Relaxed structures from a DFT study of O on As's site at the Ga core of the 90° Shockley partial in GaAs (F-43m)

They can include metastable forms and reference structures, such as a clean host or a free molecule. Learned potentials proposed many of the starting structures, and made any amorphous part.

The defect in the dipole's cell (As287Ga288O, charge +2, net moment 1 μB), relaxed in r2SCAN:
576
Lattice="19.6274 -19.6999 0.0151 21.968 19.6999 -0.0305 0 0 16.0337" pbc="T T T"
As 20.433 -16.825 0.012
Ga 22.721 -15.992 0.011
As 15.68 -13.527 0.016
As 22.623 -13.538 0.009
Ga 18.002 -12.709 0.014
Ga 24.906 -12.688 0.007
As 10.978 -10.24 0.032
As 17.97 -10.248 0.013
As 24.882 -10.245 0.004
Ga 13.302 -9.383 0.026
Ga 20.29 -9.434 0.008
As 20.325 -6.975 0.008
As 27.204 -6.998 0.001
As 13.333 -6.887 0.025
Ga 22.643 -6.154 0.003
Ga 29.506 -6.204 0.019
Ga 8.595 -6.118 0.021
Ga 15.698 -6.14 0.015
As 36.231 -3.794 -0.011
As 8.504 -3.66 0.023
As 15.834 -3.683 0.004
As 22.76 -3.693 0.001
As 29.563 -3.746 0.013
Ga 3.816 -2.866 0.02
Ga 18.189 -2.864 0.009
Ga 25.082 -2.867 -0.006
As 18.463 -0.415 0.044
Ga 1.105 0.417 0.018
Ga 7.836 0.427 0.014
Ga 20.809 0.425 0.009
As 35.446 2.828 0.006
As 21.127 2.87 0.002
Ga 23.465 3.708 -0.002
Ga 37.757 3.713 -0.01
Ga 16.674 3.782 -0.008
As 30.6 6.11 0.034
As 16.721 6.206 0.002
As 23.578 6.163 0
Ga 19.016 7.004 -0.004
Ga 25.91 6.977 0.005
Ga 32.938 6.964 0.006
As 12.136 9.408 -0.012
As 19.029 9.446 0.003
As 25.948 9.439 0.002
Ga 14.432 10.205 0.027
Ga 21.327 10.27 -0.004
Ga 28.273 10.262 0.014
As 21.286 12.723 -0.007
As 28.248 12.728 -0.001
Ga 16.691 13.464 -0.008
Ga 23.589 13.545 -0.009
As 23.48 16 -0.019
Ga 18.853 16.8 -0.019
As 3.45 -0.415 0.067
Ga 14.011 0.655 0.127
Ga 30.585 3.622 0.087
As 14.406 12.643 0.069
Ga 31.874 -3.017 0.217
Ga 11.661 0.868 0.622
As 32.43 -0.626 0.726
As 34.724 -0.617 1.742
As 12.225 -3.412 1.925
As 28.783 -0.476 1.947
Ga 24.318 0.427 1.933
As 10.973 2.863 1.892
Ga 8.705 6.994 1.947
As 16.984 -16.814 2.014
Ga 19.288 -15.984 2.017
As 19.171 -13.532 2.015
As 26.052 -13.527 1.996
Ga 14.469 -12.74 2.02
Ga 21.475 -12.713 2.011
As 14.465 -10.252 2.018
As 21.44 -10.259 2.009
As 28.311 -10.274 1.991
Ga 30.616 -9.51 2
Ga 9.819 -9.375 2.04
Ga 16.802 -9.433 2.02
Ga 23.742 -9.436 2.008
As 30.607 -7.085 2.008
As 16.842 -6.963 2.026
As 23.77 -6.984 2.006
As 9.828 -6.868 2.03
Ga 19.18 -6.155 2.015
Ga 26.075 -6.18 2.002
Ga 12.15 -5.97 2.009
As 5.039 -3.669 2.033
As 19.304 -3.693 2.021
As 26.165 -3.722 1.998
Ga 35.107 -3.037 2.009
Ga 21.642 -2.861 2.004
Ga 28.469 -2.935 2.013
Ga 14.677 -2.808 1.97
As 21.957 -0.412 1.986
Ga 39.279 0.433 1.974
As 4.245 2.873 1.999
As 17.69 2.868 2.008
As 24.631 2.874 1.989
Ga 34.155 3.575 2.01
Ga 6.506 3.732 1.973
Ga 20.009 3.698 2.009
Ga 27.007 3.674 1.999
Ga 13.205 3.799 1.971
As 27.088 6.144 2.003
As 34.1 6.078 1.999
As 13.269 6.217 1.998
As 20.121 6.152 2.004
Ga 15.572 6.979 2.009
Ga 22.434 6.988 2.005
Ga 29.437 6.951 2.045
As 15.581 9.413 2.026
As 22.473 9.445 2.003
As 29.466 9.444 2.019
Ga 17.871 10.239 2.009
Ga 24.789 10.273 2.005
As 17.834 12.686 2.008
As 24.766 12.734 1.999
Ga 20.119 13.524 1.999
Ga 27.084 13.571 2.009
As 20.01 15.978 1.986
Ga 22.29 16.817 1.984
As 21.972 19.275 1.989
Ga 32.892 -6.304 2.116
Ga 7.363 -2.801 2.079
As 14.996 -0.384 2.104
Ga 4.633 0.428 2.059
Ga 17.364 0.427 2.068
As 31.706 2.773 2.139
As 32.855 -3.873 2.241
As 7.021 -0.354 2.155
Ga 31.029 0.397 2.453
As 38.078 -0.429 3.914
Ga 27.638 0.405 3.903
Ga 35.692 0.416 3.88
As 9.864 6.204 3.936
As 20.446 -16.823 4.019
Ga 22.734 -15.991 4.018
As 15.675 -13.538 4.018
As 22.62 -13.543 4.014
Ga 17.999 -12.717 4.016
Ga 24.91 -12.725 4.006
As 10.98 -10.254 4.032
As 17.972 -10.258 4.017
As 24.868 -10.28 4.007
Ga 27.163 -9.487 3.997
Ga 13.3 -9.382 4.01
Ga 20.291 -9.441 4.013
As 27.161 -7.053 4.005
As 20.328 -6.984 4.013
As 13.326 -6.88 3.997
Ga 29.468 -6.338 4.011
Ga 22.642 -6.157 4.008
Ga 15.686 -6.105 4.024
Ga 8.702 -5.945 4.039
As 29.459 -3.922 4.001
As 36.239 -3.769 4.033
As 22.759 -3.701 4.005
As 15.77 -3.636 4.031
As 8.779 -3.403 4.045
Ga 3.797 -2.88 4.024
Ga 18.154 -2.858 4.019
Ga 25.074 -2.88 3.999
Ga 11.348 -2.47 4.038
As 3.473 -0.423 4.028
As 25.337 -0.425 3.973
Ga 1.143 0.424 4.002
Ga 20.844 0.425 4.011
As 14.209 2.791 3.963
As 28.145 2.829 4.025
As 7.616 2.927 3.989
As 21.144 2.872 4.005
As 35.416 2.86 3.998
Ga 16.53 3.646 3.999
Ga 23.483 3.707 3.996
Ga 37.754 3.702 3.979
Ga 9.866 3.776 3.956
As 16.658 6.11 4.011
As 23.596 6.168 4.002
Ga 18.966 6.948 4.005
Ga 32.939 6.947 4.012
Ga 12.144 7.018 3.994
Ga 25.93 6.996 4.004
As 12.131 9.44 4.006
As 19.005 9.403 4.008
As 25.979 9.47 4.004
Ga 14.441 10.194 4.037
Ga 21.306 10.246 4.006
Ga 28.312 10.321 4.015
As 21.274 12.704 4.002
As 28.33 12.816 4.005
Ga 16.69 13.481 4.02
Ga 23.577 13.532 3.999
As 23.466 15.988 3.989
Ga 18.854 16.818 3.982
As 18.476 -0.411 4.057
Ga 13.718 0.289 4.107
Ga 30.568 3.613 4.134
As 30.595 6.102 4.075
As 14.424 12.621 4.079
Ga 31.667 -3.045 4.245
O 11.913 -0.547 4.24
Ga 8.192 0.531 4.176
As 31.147 -0.64 4.772
Ga 10.51 0.416 5.18
As 28.843 -0.626 5.761
As 34.775 -0.481 5.926
Ga 39.251 0.423 5.927
As 10.984 2.813 5.876
Ga 13.216 3.742 5.949
As 16.962 -16.821 6.017
Ga 19.275 -15.994 6.019
As 19.161 -13.54 6.023
As 26.057 -13.521 6.013
Ga 14.506 -12.698 6.022
Ga 21.467 -12.722 6.019
As 21.432 -10.268 6.019
As 28.315 -10.275 5.998
As 14.482 -10.226 6.011
Ga 30.612 -9.487 6.028
Ga 9.817 -9.39 6.035
Ga 16.815 -9.424 6.017
Ga 23.734 -9.447 6.009
As 30.605 -7.058 6.038
As 16.854 -6.962 6.013
As 23.756 -6.998 6.013
As 9.83 -6.89 6.034
Ga 19.189 -6.155 6.016
Ga 26.062 -6.21 6.011
Ga 12.169 -6.051 6.01
As 26.126 -3.763 6.011
As 5.025 -3.687 6.019
As 19.312 -3.698 6.01
Ga 28.425 -3.032 5.987
Ga 21.649 -2.866 6.009
Ga 35.079 -2.945 6.019
Ga 7.338 -2.809 6.004
As 21.958 -0.417 6.009
Ga 4.552 0.431 6.038
Ga 17.297 0.429 6.044
Ga 24.288 0.437 5.994
As 4.249 2.881 6.006
As 17.671 2.863 6.006
As 24.613 2.881 6.007
Ga 6.517 3.738 6.001
Ga 20.003 3.692 6.002
Ga 26.973 3.7 6.002
Ga 34.234 3.692 6.039
As 20.116 6.147 6.007
As 13.256 6.175 5.989
As 27.076 6.162 6.015
As 34.153 6.156 6.014
Ga 8.717 6.987 5.956
Ga 15.557 6.962 6.013
Ga 22.433 6.979 6.004
As 15.575 9.4 6.038
As 22.472 9.437 6.007
As 29.458 9.456 6.026
Ga 17.87 10.221 6.011
Ga 24.789 10.263 6.006
As 17.842 12.666 6.011
As 24.762 12.724 6.001
Ga 20.12 13.529 6.003
Ga 27.079 13.557 6.001
As 20.011 15.987 5.99
Ga 22.294 16.825 5.991
As 21.981 19.285 5.961
Ga 32.9 -6.292 6.093
As 12.256 -3.546 6.059
Ga 14.657 -2.821 6.092
As 6.878 -0.38 6.053
Ga 29.42 6.976 6.051
As 32.867 -3.859 6.174
As 14.874 -0.366 6.16
As 31.907 2.825 6.152
Ga 32.548 0.442 6.46
As 10.334 -0.4 7.631
As 25.494 -0.424 7.933
Ga 27.891 0.417 7.896
Ga 35.928 0.392 7.881
Ga 9.891 3.73 7.89
As 9.857 6.17 7.944
As 20.44 -16.823 8.022
Ga 22.729 -15.992 8.022
As 15.678 -13.527 8.03
As 22.626 -13.538 8.02
Ga 18 -12.709 8.029
Ga 24.909 -12.686 8.003
As 10.978 -10.249 8.042
As 17.968 -10.249 8.027
As 24.882 -10.243 8.011
Ga 13.31 -9.415 8.019
Ga 20.289 -9.435 8.023
Ga 27.186 -9.447 8.002
As 20.325 -6.977 8.024
As 27.204 -6.999 8.016
As 13.35 -6.936 7.998
Ga 15.705 -6.157 8.026
Ga 22.643 -6.155 8.019
Ga 29.506 -6.204 8.035
Ga 8.604 -6.115 8.043
As 36.23 -3.794 8.005
As 8.522 -3.652 8.037
As 15.845 -3.7 8.038
As 22.762 -3.695 8.016
As 29.562 -3.746 8.03
Ga 3.824 -2.863 8.03
Ga 18.197 -2.874 8.024
Ga 25.083 -2.868 8.009
Ga 10.846 -2.799 7.979
As 18.491 -0.426 8
As 38.226 -0.435 7.963
Ga 1.129 0.42 8.019
Ga 20.83 0.424 7.993
As 35.445 2.828 8.021
As 7.637 2.89 8.001
As 21.129 2.87 8.007
As 28.181 2.856 7.982
As 14.315 3.013 8.003
Ga 16.63 3.743 8.015
Ga 23.468 3.709 8.008
Ga 37.756 3.714 8.005
As 30.599 6.107 8.049
As 16.7 6.178 8.02
As 23.579 6.164 8.013
Ga 12.138 6.984 7.992
Ga 19 6.988 8.014
Ga 25.912 6.978 8.019
Ga 32.936 6.959 8.019
As 12.135 9.41 8.003
As 19.022 9.435 8.019
As 25.949 9.441 8.017
Ga 14.432 10.205 8.042
Ga 21.322 10.265 8.011
Ga 28.275 10.264 8.031
As 21.286 12.721 8.008
As 28.255 12.732 8.015
Ga 16.69 13.464 8.008
Ga 23.59 13.546 8.005
As 23.486 16.003 7.995
Ga 18.852 16.799 7.997
As 3.488 -0.41 8.059
Ga 7.988 0.44 8.058
Ga 30.584 3.62 8.102
As 14.406 12.643 8.085
Ga 31.873 -3.018 8.234
Ga 13.946 0.624 8.23
As 32.427 -0.626 8.743
Ga 11.568 0.62 9.462
As 34.722 -0.616 9.758
As 12.24 -3.604 9.915
Ga 24.319 0.426 9.944
As 10.961 2.948 9.925
Ga 8.71 6.992 9.947
As 16.983 -16.811 10.028
Ga 19.289 -15.982 10.028
As 19.17 -13.53 10.029
As 26.046 -13.499 9.999
Ga 14.469 -12.742 10.037
Ga 21.475 -12.712 10.024
As 14.463 -10.258 10.033
As 21.439 -10.258 10.025
As 28.313 -10.275 9.998
Ga 30.616 -9.507 10.016
Ga 16.802 -9.441 10.036
Ga 23.742 -9.436 10.02
As 30.607 -7.082 10.024
As 16.843 -6.973 10.042
As 23.769 -6.984 10.022
As 9.825 -6.906 10.043
Ga 19.18 -6.159 10.031
Ga 26.075 -6.181 10.018
Ga 12.174 -6.085 9.982
As 5.033 -3.668 10.046
As 19.311 -3.697 10.036
As 26.164 -3.723 10.015
Ga 35.106 -3.035 10.026
Ga 21.648 -2.862 10.02
Ga 28.468 -2.936 10.03
Ga 14.665 -2.846 10.007
As 28.778 -0.477 9.966
As 21.959 -0.413 9.989
Ga 17.469 0.43 10.024
Ga 39.279 0.436 9.98
As 4.243 2.874 10.011
As 17.707 2.875 10.018
As 24.63 2.871 10.001
Ga 34.153 3.574 10.027
Ga 20.021 3.704 10.015
Ga 27.006 3.669 10.013
Ga 6.487 3.77 9.976
Ga 13.21 3.832 10.006
As 27.085 6.138 10.017
As 34.099 6.076 10.015
As 13.269 6.243 10.018
As 20.126 6.156 10.018
Ga 15.577 6.989 10.027
Ga 22.437 6.99 10.019
As 15.583 9.421 10.042
As 22.474 9.447 10.018
As 29.46 9.429 10.035
Ga 17.875 10.243 10.024
Ga 24.789 10.273 10.019
As 17.836 12.689 10.024
As 24.765 12.734 10.014
Ga 20.121 13.526 10.013
Ga 27.083 13.569 10.021
As 20.011 15.979 10
Ga 22.291 16.819 9.995
As 21.972 19.277 9.983
Ga 9.813 -9.399 10.053
Ga 32.892 -6.303 10.132
Ga 7.353 -2.799 10.075
As 15.15 -0.417 10.076
Ga 4.656 0.43 10.055
Ga 29.433 6.941 10.059
As 7.052 -0.341 10.166
As 31.704 2.772 10.156
As 32.854 -3.872 10.258
Ga 31.025 0.396 10.471
As 11.794 -0.407 11.707
As 38.084 -0.426 11.926
Ga 27.631 0.403 11.922
Ga 35.696 0.418 11.895
As 20.439 -16.822 12.031
Ga 22.726 -15.989 12.031
As 15.673 -13.532 12.04
As 22.618 -13.542 12.028
Ga 17.999 -12.718 12.034
Ga 24.906 -12.715 12.02
As 17.97 -10.258 12.037
As 24.866 -10.274 12.023
Ga 27.165 -9.49 12.01
Ga 13.303 -9.397 12.035
Ga 20.29 -9.441 12.031
As 27.162 -7.055 12.021
As 20.325 -6.982 12.033
As 13.325 -6.908 12.021
Ga 29.469 -6.337 12.029
Ga 22.641 -6.158 12.027
Ga 15.682 -6.125 12.042
As 29.458 -3.922 12.018
As 36.241 -3.765 12.048
As 15.783 -3.655 12.048
As 22.758 -3.7 12.024
Ga 3.787 -2.877 12.035
Ga 18.165 -2.858 12.033
Ga 25.073 -2.88 12.017
Ga 11.166 -2.796 11.962
As 3.448 -0.421 12.008
As 25.325 -0.424 11.993
Ga 1.127 0.424 11.998
Ga 20.865 0.424 12.021
As 28.14 2.826 12.043
As 14.293 2.887 11.981
As 21.151 2.873 12.014
As 35.417 2.861 12.014
As 7.562 3.012 12.005
Ga 16.593 3.7 12.021
Ga 23.486 3.705 12.009
Ga 37.754 3.707 11.998
Ga 9.841 3.818 11.965
As 16.685 6.148 12.028
As 9.85 6.239 11.958
As 23.595 6.165 12.016
Ga 32.937 6.941 12.03
Ga 12.138 7.028 12.019
Ga 18.988 6.969 12.023
Ga 25.926 6.988 12.019
As 12.132 9.45 12.025
As 19.015 9.418 12.024
As 25.969 9.458 12.019
Ga 21.313 10.254 12.023
Ga 28.3 10.297 12.03
As 21.276 12.709 12.018
As 28.304 12.783 12.021
Ga 16.693 13.484 12.036
Ga 23.577 13.534 12.015
As 23.46 15.988 12.004
Ga 18.857 16.821 11.997
As 10.979 -10.264 12.05
Ga 8.668 -6.015 12.052
As 8.69 -3.502 12.056
As 18.509 -0.412 12.06
Ga 14.066 0.432 12.077
As 30.592 6.097 12.093
Ga 14.443 10.199 12.054
As 14.426 12.626 12.095
Ga 30.565 3.61 12.151
Ga 31.667 -3.044 12.262
Ga 8.019 0.623 12.251
As 31.146 -0.639 12.79
Ga 10.254 0.605 13.262
As 28.841 -0.626 13.779
As 34.779 -0.479 13.943
Ga 39.253 0.423 13.943
As 10.947 2.905 13.927
As 16.961 -16.821 14.034
Ga 19.274 -15.995 14.037
As 19.162 -13.54 14.041
As 26.04 -13.497 14.04
Ga 14.504 -12.69 14.049
Ga 21.469 -12.722 14.037
As 21.432 -10.267 14.037
As 28.313 -10.266 14.02
As 14.476 -10.214 14.048
Ga 30.612 -9.485 14.048
Ga 16.814 -9.423 14.04
Ga 23.735 -9.449 14.031
As 16.849 -6.961 14.039
As 23.757 -6.999 14.032
Ga 19.185 -6.15 14.037
Ga 26.063 -6.212 14.028
Ga 12.172 -6.063 14.043
As 26.126 -3.764 14.029
As 4.999 -3.701 14.035
As 19.311 -3.691 14.033
As 12.236 -3.572 14.048
Ga 28.424 -3.032 14.004
Ga 21.648 -2.862 14.029
Ga 35.082 -2.944 14.035
Ga 7.299 -2.814 14.035
As 21.94 -0.412 14.044
Ga 24.276 0.437 14.019
As 4.223 2.88 14.026
As 17.708 2.871 14.023
As 24.607 2.88 14.027
Ga 13.232 3.738 13.985
Ga 20.024 3.696 14.018
Ga 26.969 3.697 14.02
Ga 6.476 3.77 14.03
As 13.26 6.177 14.005
As 20.128 6.152 14.025
As 27.073 6.159 14.033
As 34.153 6.158 14.034
Ga 8.705 6.999 13.982
Ga 15.561 6.97 14.032
Ga 22.44 6.98 14.021
As 22.472 9.437 14.025
As 29.455 9.449 14.043
Ga 17.874 10.226 14.029
Ga 24.787 10.258 14.024
As 17.843 12.67 14.028
As 24.753 12.717 14.019
Ga 20.122 13.532 14.02
Ga 27.067 13.543 14.019
As 20.011 15.989 14.007
Ga 22.293 16.827 14.008
As 21.982 19.287 13.974
Ga 9.814 -9.398 14.053
As 30.606 -7.056 14.056
As 9.827 -6.904 14.053
Ga 32.901 -6.291 14.11
Ga 14.651 -2.81 14.075
As 6.726 -0.401 14.063
Ga 4.448 0.42 14.051
Ga 17.373 0.428 14.07
Ga 34.235 3.693 14.058
Ga 29.417 6.971 14.069
As 15.578 9.407 14.055
As 32.869 -3.857 14.19
As 15.006 -0.363 14.158
As 31.907 2.826 14.17
Ga 32.55 0.443 14.477
As 10.071 -0.454 15.524
Ga 10.816 -2.787 15.943
Ga 27.889 0.418 15.914
Ga 35.933 0.391 15.9
Ga 9.863 3.768 15.944
Ga 27.185 -9.446 16.026
As 25.491 -0.423 15.954
As 38.233 -0.435 15.983
As 7.619 2.891 16.002
As 28.18 2.858 16.001
As 14.392 3.045 16.015
As 9.848 6.196 15.979
Ga 12.142 6.98 16.011
